Relaxed surfaces of Ca3Fe2Te2O12 (I41/acd)

Miller indices refer to the conventional cell with roughly a = 12.6 Å, c = 12.6 Å. A slab's termination, or an adsorbate's site, needn't be the most stable one. Unless it was free, the lattice is the bulk crystal's, which may come from another functional.

A (110) slab (24 Ca, 16 Fe, 96 O and 16 Te atoms), relaxed in r2SCAN with the first 78 atoms held:
152
Lattice="10.9299 0 0 -3.6096 10.3166 0 0 0 32.8478" pbc="T T F"
Ca 8.197 0 11.967
Ca 0.928 5.158 11.967
O 1.095 2.823 12.512
O 0.76 7.494 12.512
O 6.848 3.683 12.59
O 5.937 6.633 12.59
Fe 4.564 0.639 13.091
Ca 4.57 4.512 13.079
Ca 8.215 5.804 13.079
Fe -2.709 9.677 13.091
O 3.511 2.174 13.192
O -1.656 8.143 13.192
O 6.333 0.986 13.52
O 8.799 1.789 13.455
O 3.986 8.527 13.455
O 6.452 9.33 13.52
O 2.353 4.483 14.058
O -0.498 5.833 14.058
Te 1.83 2.579 14.195
Te 7.295 2.579 14.195
Te 0.025 7.737 14.195
Te 5.49 7.737 14.195
O 1.307 0.675 14.332
O 0.549 9.642 14.332
O 5.791 3.369 14.936
O 8.257 4.172 14.87
O 4.528 6.145 14.87
O 6.994 6.948 14.936
O 0.149 2.985 15.199
O 1.706 7.332 15.199
Ca 10.02 0.646 15.312
Fe -0.904 4.519 15.3
Fe 2.759 5.797 15.3
Ca 2.766 9.671 15.312
O 7.742 1.475 15.801
O 5.044 8.842 15.801
O 2.565 2.335 15.879
O -0.709 7.981 15.879
Ca 2.732 0 16.424
Ca 6.393 5.158 16.424
O 4.992 0.613 16.969
O -0.615 5.101 17.047
O 2.47 5.215 17.047
O -3.137 9.704 16.969
Fe 8.196 1.94 17.548
Ca 0.92 3.225 17.536
Ca 0.936 7.092 17.536
Fe 4.589 8.377 17.548
O 9.992 1.453 17.649
O 2.793 8.864 17.649
O 4.902 4 17.912
O 7.883 6.317 17.912
O 7.939 3.724 17.977
O 4.846 6.592 17.977
O 1.624 1.123 18.515
O 0.231 9.194 18.515
Te 0 0 18.652
Te 5.465 0 18.652
Te -1.805 5.158 18.652
Te 3.66 5.158 18.652
O 7.089 1.123 18.789
O 5.696 9.194 18.789
O 2.474 3.724 19.327
O -0.619 6.592 19.327
O -0.563 4 19.393
O 2.418 6.317 19.393
O 4.527 1.453 19.656
O -2.672 8.864 19.656
Fe 2.731 1.94 19.757
Ca 6.385 3.225 19.769
Ca 6.4 7.092 19.769
Fe -0.876 8.377 19.757
O 10.457 0.613 20.336
O 4.85 5.101 20.258
O 7.935 5.215 20.258
O 2.328 9.704 20.336
Ca 8.197 0 20.881
Ca 0.928 5.158 20.881
Ca 6.393 5.159 7.96
O 4.263 4.468 8.135
O 8.524 5.849 8.135
O 6.743 0.036 8.286
O 6.042 10.281 8.287
Ca 8.329 1.752 8.734
Ca 4.457 8.564 8.734
O -0.934 3.553 8.935
O 2.791 6.764 8.934
O 4.36 1.362 8.997
O -2.505 8.954 8.997
O 0.923 1.562 9.449
O 0.933 8.755 9.449
O 7.473 3.939 9.56
O 5.314 6.378 9.56
Te 5.479 0.1 9.684
Te -1.698 5.149 9.683
Te 3.555 5.167 9.682
Te 7.307 10.216 9.684
O 2.06 4.077 10.043
O -0.203 6.239 10.044
Fe -0.177 2.745 10.545
Fe 2.033 7.571 10.543
O 9.674 1.184 10.638
O 6.714 1.408 10.553
Ca 2.871 1.974 10.6
Ca -1.015 8.342 10.6
O 6.072 8.908 10.553
O 3.112 9.133 10.638
Fe 6.367 3.211 10.847
Fe 6.418 7.106 10.847
O 4.62 3.921 10.851
O 8.166 6.395 10.851
O 4.325 0.173 11.341
O -2.469 10.143 11.341
O -1.205 4.226 11.368
O 3.061 6.091 11.367
O 8.036 2.372 21.404
O 4.749 7.945 21.405
O 2.32 1.509 21.545
O -0.464 8.808 21.545
Ca 4.539 0.527 21.895
Ca -2.683 9.79 21.895
Fe 4.693 4.706 22.126
Fe 8.093 5.611 22.126
O 5.669 3.108 22.295
O 0.412 3.359 22.324
O 1.444 6.958 22.324
O 7.117 7.209 22.295
O 2.918 4.228 22.446
O -1.063 6.089 22.447
O 6.76 0.517 22.559
O 6.025 9.8 22.559
Te 7.345 2.368 23.125
Te 5.441 7.95 23.125
Te 1.915 2.664 23.185
Te -0.059 7.654 23.185
O 7.895 4.23 23.459
O 4.891 6.087 23.459
O 0.884 0.967 23.909
O 3.417 1.774 23.864
O -1.561 8.544 23.864
O 0.971 9.351 23.908
O 9.04 1.902 24.05
Ca -0.684 4.316 24.094
Ca 2.54 6.002 24.093
O 3.746 8.415 24.051
Fe 10.028 0.32 24.173
Fe 2.758 9.998 24.173
O 6.491 1.597 24.712
O 1.528 3.745 24.687
O 0.329 6.573 24.687
O 6.295 8.72 24.712
Ca 2.733 0 24.953

A (001) slab (24 Ca, 16 Fe, 96 O and 16 Te atoms), relaxed in r2SCAN:
152
Lattice="12.6062 0 0 0 12.6062 0 0 0 27.6699" pbc="T T F"
Ca 0 3.152 7.587
O 6.581 6.76 7.785
O 6.025 12.149 7.785
O 12.318 0.908 7.898
O 0.288 5.395 7.898
O 2.559 7.614 8.64
O 10.047 11.295 8.64
O 3.655 1.317 8.716
O 7.612 2.491 8.68
O 4.994 3.812 8.68
O 8.951 4.986 8.716
O 11.241 8.746 8.656
O 1.365 10.163 8.656
O 4.72 9.002 8.882
O 7.886 9.907 8.882
Fe 11.114 0.197 9.012
O 1.61 2.728 8.963
O 10.996 3.575 8.963
Fe 1.492 6.106 9.012
Fe 7.773 6.481 8.992
Ca 4.775 6.565 8.957
Ca 7.831 12.344 8.957
Fe 4.833 12.429 8.992
Ca 1.567 0.146 9.067
Ca 11.039 6.157 9.067
Te 3.385 3.139 9.217
Te 9.221 3.165 9.217
Te 2.986 9.443 9.161
Te 9.62 9.466 9.161
O 9.713 1.317 9.704
O 2.893 4.986 9.704
O 9.164 7.625 9.724
O 3.442 11.284 9.724
O 5.95 0.518 10.412
O 6.656 5.785 10.412
O 0.361 6.813 10.382
O 12.246 12.096 10.382
Ca 0 9.455 10.696
Ca 6.303 3.152 10.783
O 3.831 2.85 11.048
O 8.776 3.453 11.048
O 2.468 9.129 10.995
O 10.138 9.78 10.995
O 1.831 0.544 11.588
O 10.775 5.759 11.588
O 4.463 6.85 11.613
O 8.143 12.059 11.613
O 11.893 1.74 12.013
O 0.714 4.563 12.013
O 7.016 8.057 12.032
O 5.59 10.852 12.032
Te 12.597 0.034 12.213
Te 0.009 6.269 12.213
Te 6.306 6.35 12.209
Ca 9.46 7.834 12.238
Ca 3.147 11.075 12.238
Te 6.3 12.559 12.209
Ca 9.428 1.511 12.295
Fe 3.172 1.607 12.315
Fe 9.434 4.696 12.315
Ca 3.179 4.792 12.295
Fe 3.117 7.927 12.289
Fe 9.489 10.982 12.289
O 11.909 7.973 12.446
O 0.697 10.937 12.446
O 6.998 1.656 12.501
O 5.608 4.647 12.501
O 4.453 0.414 12.903
O 8.153 5.889 12.903
O 1.837 6.734 12.896
O 10.77 12.175 12.896
O 2.55 2.787 13.579
O 10.056 3.516 13.579
O 3.728 9.09 13.585
O 8.878 9.819 13.585
Ca 0 3.152 13.831
Ca 6.303 9.455 13.838
O 0.365 0.576 14.085
O 12.241 5.727 14.085
O 5.938 6.905 14.09
O 6.668 12.005 14.09
O 9.041 1.301 14.766
O 3.565 5.002 14.766
O 9.886 7.618 14.773
O 2.72 11.291 14.773
O 4.807 2.457 15.169
O 7.799 3.846 15.169
O 1.482 8.757 15.224
O 11.124 10.152 15.224
Ca 4.663 0.027 15.374
Fe 7.847 0.02 15.354
Ca 1.621 6.308 15.431
Fe 4.759 6.283 15.354
Ca 7.944 6.276 15.374
Fe 11.079 6.337 15.38
Fe 1.528 12.572 15.38
Ca 10.986 12.601 15.431
Te 9.502 3.148 15.461
Te 3.105 3.155 15.461
Te 9.421 9.445 15.456
Te 3.186 9.464 15.456
O 11.209 2.438 15.636
O 1.397 3.865 15.636
O 7.714 8.741 15.656
O 4.892 10.169 15.656
O 2.604 1.312 16.056
O 10.002 4.991 16.056
O 3.696 7.624 16.081
O 8.91 11.286 16.081
O 6.604 0.678 16.622
O 6.002 5.625 16.622
O 12.281 6.987 16.674
O 0.325 11.923 16.674
Ca 6.303 3.152 16.887
Ca 0 9.455 16.973
O 8.937 2.798 17.257
O 3.669 3.505 17.257
O 9.964 9.094 17.287
O 2.642 9.816 17.287
O 10.776 0.29 17.945
O 1.831 6.013 17.945
O 8.139 6.561 17.966
O 4.467 12.348 17.966
Te 6.315 0.233 18.452
Te 6.291 6.07 18.452
Te 12.595 6.469 18.508
Te 0.011 12.44 18.508
Ca 3.298 7.888 18.602
Ca 9.308 11.022 18.602
Ca 2.888 1.624 18.711
Fe 9.631 1.681 18.678
Fe 2.975 4.622 18.678
Ca 9.718 4.679 18.711
O 5.88 7.845 18.707
Fe 9.258 7.963 18.658
Fe 3.348 10.946 18.658
O 6.726 11.064 18.707
O 0.452 1.568 18.785
O 12.155 4.735 18.785
O 8.136 0.503 18.954
O 5.642 1.843 18.988
O 6.964 4.46 18.988
O 4.47 5.8 18.954
O 10.767 6.896 19.03
O 0.709 8.09 19.013
O 11.897 10.82 19.013
O 1.839 12.013 19.03
O 8.546 9.167 19.772
O 4.06 9.743 19.772
O 9.913 2.873 19.884
O 2.694 3.43 19.884
Ca 6.303 9.455 20.083

A (110) slab (24 Ca, 16 Fe, 96 O and 16 Te atoms, net moment 0.5 μB), relaxed in r2SCAN with the first 76 atoms held:
152
Lattice="10.9299 0 0 -3.6096 10.3166 0 0 0 32.3028" pbc="T T F"
Ca 8.197 0 11.967
Ca 0.928 5.158 11.967
O 1.095 2.823 12.512
O 0.76 7.494 12.512
O 6.848 3.683 12.59
O 5.937 6.633 12.59
Fe 4.564 0.639 13.091
Ca 4.57 4.512 13.079
Ca 8.215 5.804 13.079
Fe -2.709 9.677 13.091
O 3.511 2.174 13.192
O -1.656 8.143 13.192
O 6.333 0.986 13.52
O 8.799 1.789 13.455
O 3.986 8.527 13.455
O 6.452 9.33 13.52
O 2.353 4.483 14.058
O -0.498 5.833 14.058
Te 1.83 2.579 14.195
Te 7.295 2.579 14.195
Te 0.025 7.737 14.195
Te 5.49 7.737 14.195
O 1.307 0.675 14.332
O 0.549 9.642 14.332
O 5.791 3.369 14.936
O 8.257 4.172 14.87
O 4.528 6.145 14.87
O 6.994 6.948 14.936
O 0.149 2.985 15.199
O 1.706 7.332 15.199
Ca 10.02 0.646 15.312
Fe -0.904 4.519 15.3
Fe 2.759 5.797 15.3
Ca 2.766 9.671 15.312
O 7.742 1.475 15.801
O 5.044 8.842 15.801
O 2.565 2.335 15.879
O -0.709 7.981 15.879
Ca 2.732 0 16.424
Ca 6.393 5.158 16.424
O 4.992 0.613 16.969
O -0.615 5.101 17.047
O 2.47 5.215 17.047
O -3.137 9.704 16.969
Fe 8.196 1.94 17.548
Ca 0.92 3.225 17.536
Ca 0.936 7.092 17.536
Fe 4.589 8.377 17.548
O 9.992 1.453 17.649
O 2.793 8.864 17.649
O 4.902 4 17.912
O 7.883 6.317 17.912
O 7.939 3.724 17.977
O 4.846 6.592 17.977
O 1.624 1.123 18.515
O 0.231 9.194 18.515
Te 0 0 18.652
Te 5.465 0 18.652
Te -1.805 5.158 18.652
Te 3.66 5.158 18.652
O 7.089 1.123 18.789
O 5.696 9.194 18.789
O 2.474 3.724 19.327
O -0.619 6.592 19.327
O -0.563 4 19.393
O 2.418 6.317 19.393
O 4.527 1.453 19.656
O -2.672 8.864 19.656
Fe 2.731 1.94 19.757
Ca 6.385 3.225 19.769
Ca 6.4 7.092 19.769
Fe -0.876 8.377 19.757
O 10.457 0.613 20.336
O 4.85 5.101 20.258
O 7.935 5.215 20.258
O 2.328 9.704 20.336
Ca 6.393 5.158 7.866
Ca 2.732 0 7.952
O 4.365 4.327 8.105
O 8.42 5.989 8.105
O 6.676 0.125 8.203
O 6.109 10.192 8.203
O -1.064 3.732 8.57
O 2.92 6.584 8.57
Ca 8.392 1.75 8.82
Ca 4.393 8.566 8.82
Fe 0.645 3.162 8.894
Fe 1.21 7.155 8.894
O 4.207 1.271 9.003
O 1.173 1.351 8.987
O -2.352 9.045 9.003
O 0.682 8.966 8.988
O 7.456 3.993 9.513
O 5.33 6.323 9.513
Te 3.678 5.115 9.637
Te 9.107 5.201 9.637
Te 5.5 0.089 9.699
O 2.075 4.004 9.716
O -0.219 6.312 9.716
Te 7.285 10.228 9.699
O 9.759 1.159 10.513
O 6.679 1.451 10.512
O 6.107 8.866 10.512
O 3.026 9.157 10.513
O 4.602 3.736 10.785
O 8.183 6.581 10.785
Ca 2.71 1.965 10.898
Fe 6.393 3.242 10.856
Fe 6.392 7.075 10.856
Ca -0.855 8.351 10.898
O 4.275 0.111 11.305
O -1.297 4.515 11.281
O 3.152 5.802 11.281
O -2.42 10.206 11.305
Ca 8.18 0.017 20.67
Ca 0.935 5.152 20.861
O 8.05 2.336 21.309
O 4.782 8.018 21.329
O 2.274 1.47 21.483
O -0.403 8.817 21.484
Ca 4.437 0.54 21.977
Ca -2.559 9.717 22.013
Fe 4.674 4.697 22.119
Fe 8.146 5.643 22.118
O 5.722 3.13 22.237
O 7.119 7.249 22.247
O 0.449 3.388 22.319
O 1.467 6.909 22.319
O 2.928 4.249 22.413
O -1.03 6.066 22.402
O 6.773 0.527 22.494
O 5.914 9.895 22.511
Te 7.372 2.385 23.034
Te 5.443 7.958 23.055
Te 1.918 2.624 23.203
Te 0.001 7.675 23.205
O 7.95 4.205 23.407
O 4.896 6.13 23.413
O 3.462 1.812 23.74
O 1.15 9.261 23.748
O 0.784 1.023 23.782
O -1.53 8.49 23.77
O 9.095 1.871 23.937
Fe 10.041 0.341 24.009
O 3.866 8.5 24.049
Ca -0.622 4.378 24.11
Ca 2.523 5.908 24.128
Fe 2.769 10.032 24.09
O 6.489 8.87 24.524
O 6.563 1.598 24.621
O 1.547 3.762 24.667
O 0.366 6.524 24.662

A (100) slab (24 Ca, 16 Fe, 96 O and 16 Te atoms), relaxed in r2SCAN with the first 56 atoms held:
152
Lattice="12.6062 0 0 0 12.6499 0 0 0 26.8555" pbc="T T F"
O 4.589 0.226 11.708
O 8.017 6.099 11.708
O 1.714 6.551 11.708
O 10.892 12.424 11.708
O 6.877 1.856 11.995
O 5.729 4.469 11.995
O 12.032 8.181 11.995
O 0.574 10.794 11.995
Te 0 0 12.375
Te 6.303 0 12.375
Ca 9.455 1.581 12.375
Ca 3.152 4.744 12.375
Te 0 6.325 12.375
Te 6.303 6.325 12.375
Ca 9.455 7.906 12.375
Ca 3.152 11.069 12.375
O 12.032 1.856 12.756
O 0.574 4.469 12.756
O 6.877 8.181 12.756
O 5.729 10.794 12.756
O 1.714 0.226 13.042
O 10.892 6.099 13.042
O 4.589 6.551 13.042
O 8.017 12.424 13.042
O 3.819 2.936 13.813
O 8.788 3.389 13.813
O 2.485 9.261 13.813
O 10.122 9.714 13.813
Fe 0 3.162 13.937
Fe 6.303 9.487 13.937
Ca 6.303 3.162 13.954
Ca 0 9.487 13.954
O 5.877 0.642 14.22
O 6.729 5.683 14.22
O 0.426 6.967 14.22
O 12.18 12.008 14.22
O 9.835 1.307 14.953
O 2.771 5.018 14.953
O 9.074 7.632 14.953
O 3.532 11.343 14.953
O 1.307 2.521 15.101
O 11.299 3.804 15.101
O 4.996 8.845 15.101
O 7.61 10.129 15.101
Ca 1.573 0 15.527
Fe 4.714 0 15.527
Ca 7.876 0 15.527
Fe 11.017 0 15.527
Te 3.152 3.162 15.527
Te 9.455 3.162 15.527
Fe 1.589 6.325 15.527
Ca 4.73 6.325 15.527
Fe 7.893 6.325 15.527
Ca 11.033 6.325 15.527
Te 3.152 9.487 15.527
Te 9.455 9.487 15.527
O 8.629 2.875 7.401
O 3.978 3.45 7.401
O 10.281 9.2 7.401
O 2.325 9.775 7.401
Fe 0 3.162 7.703
Ca 6.303 3.162 7.694
Ca 0 9.487 7.694
Fe 6.303 9.487 7.703
O 6.506 0.77 8.182
O 6.1 5.555 8.182
O 12.403 7.095 8.182
O 0.203 11.88 8.182
O 11.206 2.251 8.374
O 1.4 4.074 8.374
O 7.704 8.576 8.374
O 4.903 10.399 8.374
O 2.615 1.448 8.672
O 9.991 4.877 8.672
O 3.688 7.773 8.672
O 8.918 11.202 8.672
Te 9.462 3.013 9.03
Te 3.144 3.312 9.03
Te 9.448 9.338 9.03
Te 3.159 9.637 9.03
Fe 1.433 0.067 9.094
Fe 11.173 6.258 9.094
Fe 4.87 6.392 9.094
Fe 7.736 12.583 9.094
Ca 4.64 0.203 9.391
Ca 7.966 6.122 9.391
Ca 1.663 6.528 9.391
Ca 10.943 12.447 9.391
O 9.019 1.162 9.603
O 3.587 5.163 9.603
O 9.89 7.487 9.603
O 2.716 11.488 9.603
O 4.902 2.622 9.7
O 7.704 3.703 9.7
O 1.401 8.947 9.7
O 11.205 10.028 9.7
O 0.416 0.7 10.557
O 12.19 5.625 10.557
O 5.887 7.025 10.557
O 6.719 11.95 10.557
O 10.264 3.084 10.722
O 2.342 3.241 10.722
O 8.645 9.409 10.722
O 3.961 9.566 10.722
Ca 0 3.162 10.809
Fe 6.303 3.162 10.795
Fe 0 9.487 10.795
Ca 6.303 9.487 10.809
O 7.606 2.554 15.945
O 5 3.771 15.945
O 11.303 8.879 15.945
O 1.303 10.096 15.945
O 3.482 1.261 16.089
O 9.125 5.064 16.089
O 2.821 7.586 16.089
O 9.785 11.389 16.089
O 12.204 0.723 16.786
O 0.402 5.602 16.786
O 6.705 7.047 16.786
O 5.901 11.927 16.786
Fe 6.303 3.162 17.18
Fe 0 9.487 17.18
O 10.073 2.971 17.273
O 2.533 3.354 17.273
O 8.836 9.296 17.273
O 3.77 9.679 17.273
Ca 0 3.162 17.388
Ca 6.303 9.487 17.388
O 8.017 0.512 18.057
O 5.584 1.744 18.106
O 7.022 4.581 18.106
O 4.589 5.813 18.057
O 10.892 6.837 18.057
O 0.719 8.069 18.106
O 11.887 10.906 18.106
O 1.714 12.138 18.057
Te 0 0.048 18.556
Ca 3.125 1.372 18.557
Ca 9.481 4.953 18.557
Te 0 6.277 18.556
Te 6.303 6.373 18.556
Ca 3.178 7.697 18.557
Ca 9.428 11.278 18.557
Te 6.303 12.602 18.556
O 0.758 1.693 19.038
O 11.848 4.631 19.038
O 5.545 8.018 19.038
O 7.061 10.956 19.038
O 11.054 0.163 19.524
O 1.552 6.162 19.524
O 7.855 6.488 19.524
O 4.751 12.486 19.524

A (101) slab (24 Ca, 16 Fe, 96 O and 16 Te atoms), relaxed in r2SCAN with the first 78 atoms held:
152
Lattice="10.9299 0 0 -3.6601 10.2988 0 0 0 32.673" pbc="T T F"
O 9.769 0.116 11.769
O 3.072 10.221 11.975
Ca 8.215 1.917 12.234
Fe 0.929 7.059 12.222
Ca 4.563 8.352 12.232
O -1.07 3.797 12.294
O 2.698 6.514 12.308
O 4.305 1.285 12.445
O -2.445 8.92 12.495
O 0.64 8.863 12.594
O 1.267 1.203 12.716
O 5.164 6.168 13.036
O 7.444 4.06 13.197
Te -1.805 5.132 13.348
Te 3.66 5.132 13.348
Te -3.635 10.281 13.348
Te 1.83 10.281 13.348
O -0.124 6.203 13.5
O 2.156 4.095 13.661
O 6.053 9.06 13.981
O 6.68 1.4 14.103
O 9.765 1.343 14.202
O 3.016 8.978 14.252
O 4.622 3.75 14.389
O 8.39 6.467 14.403
Ca 2.758 1.911 14.465
Fe 6.391 3.204 14.474
Ca -0.895 8.347 14.463
O 4.248 0.042 14.722
O -2.449 10.147 14.928
O -1.281 4.297 15.065
O 3.213 5.968 15.108
Fe -0.876 2.564 15.581
Ca 0.936 5.129 15.581
Fe 2.759 7.713 15.581
Ca 4.57 10.279 15.581
O 0.893 2.762 16.096
O 0.963 7.557 16.053
O 6.797 3.62 16.234
O 5.963 6.547 16.439
Ca 4.58 4.482 16.699
Ca 8.223 5.769 16.697
Fe -2.706 9.625 16.687
O 3.359 2.303 16.759
O -1.599 8.141 16.773
O 3.866 8.378 16.91
O 9.001 1.883 16.96
O 6.428 9.293 17.058
O 6.586 0.969 17.181
O -0.448 5.933 17.5
O 2.302 4.49 17.661
Te 1.855 2.548 17.813
Te 7.32 2.548 17.813
Te 0.025 7.697 17.813
Te 5.49 7.697 17.813
O 1.409 0.605 17.965
O 0.498 9.461 18.126
O 8.055 4.127 18.445
O 4.552 6.102 18.568
O 5.64 3.213 18.666
O 7.115 7.016 18.716
Ca 10.061 0.614 18.927
O 0.351 2.793 18.867
Fe 2.756 5.77 18.939
O 1.65 7.254 18.854
Ca 2.758 9.626 18.929
O 5.017 8.848 19.187
O 7.844 1.476 19.392
O 2.817 2.334 19.53
O -0.913 7.838 19.573
Fe 4.586 2.532 20.045
Ca 6.41 5.116 20.045
Fe -2.709 7.682 20.045
Ca -0.885 10.265 20.045
O -3.163 9.427 20.518
O 4.992 0.799 20.561
O 2.5 5.248 20.698
O -0.537 5.053 20.904
O 5.005 6.518 7.198
O 2.401 1.462 7.392
Ca 4.61 0.931 7.762
O 5.726 3.134 7.845
Fe 4.761 4.776 7.824
O -0.109 9.144 7.779
Ca -2.315 9.803 7.911
O 0.202 3.151 8.026
O 3.031 4.135 8.067
O -1.187 6.309 8.255
O 1.717 7.137 8.3
O 6.871 0.898 8.381
Te 1.837 2.706 8.713
O 6.401 9.407 8.731
Te 0.015 7.546 8.786
O 7.961 4.266 8.948
Te 5.527 7.484 8.942
Te 7.229 2.594 8.963
O 5.136 5.571 9.511
O 0.97 0.99 9.626
O 3.538 1.798 9.713
Ca -0.772 4.367 9.818
Fe 10.096 0.555 9.917
O 8.859 1.984 9.906
Ca 2.726 5.773 9.921
O 4.033 7.993 9.87
O -1.371 8.544 9.898
O 1.558 3.754 10.237
O 0.427 6.608 10.498
O 6.375 2.766 10.674
O 6.55 7.458 10.673
Fe 4.515 2.554 11.081
Fe -2.593 7.707 11.097
Ca 2.588 0.181 11.215
Ca 6.397 5.176 11.353
O 4.114 4.24 11.673
O 8.617 5.972 11.655
Fe 8.316 1.924 21.138
Ca 0.982 3.2 21.121
Ca 0.951 7.106 21.124
O 10.063 1.321 21.312
O 2.562 8.958 21.314
O 4.864 3.757 21.387
O 7.913 6.411 21.362
O 4.906 6.345 21.543
O 7.966 3.713 21.598
O 1.663 1.04 21.912
O 0.186 9.246 22.226
Te 5.483 0.077 22.285
O 7.223 1.031 22.319
Te 3.74 5.099 22.305
Te -1.82 5.168 22.269
Te -3.414 10.236 22.353
O 6.044 9.132 22.623
O 2.357 3.981 22.932
O -0.644 6.58 22.961
O 2.503 6.528 23.05
O 4.773 1.483 23.212
O -0.617 3.928 23.324
Ca 6.201 6.925 23.318
O -2.368 8.963 23.423
Ca 6.334 3.186 23.519
Fe -0.622 8.349 23.644
O 7.919 5.273 23.708
O 4.854 4.959 23.813
O 10.584 0.883 23.99
O 2.435 9.69 24.036
Ca 0.959 5.346 24.15
Ca 4.666 10.157 24.103
Fe 2.577 7.927 24.22
Fe 9.726 2.474 24.275
O 4.23 7.928 24.645
O 0.852 7.688 24.75
O 8.095 2.116 24.764
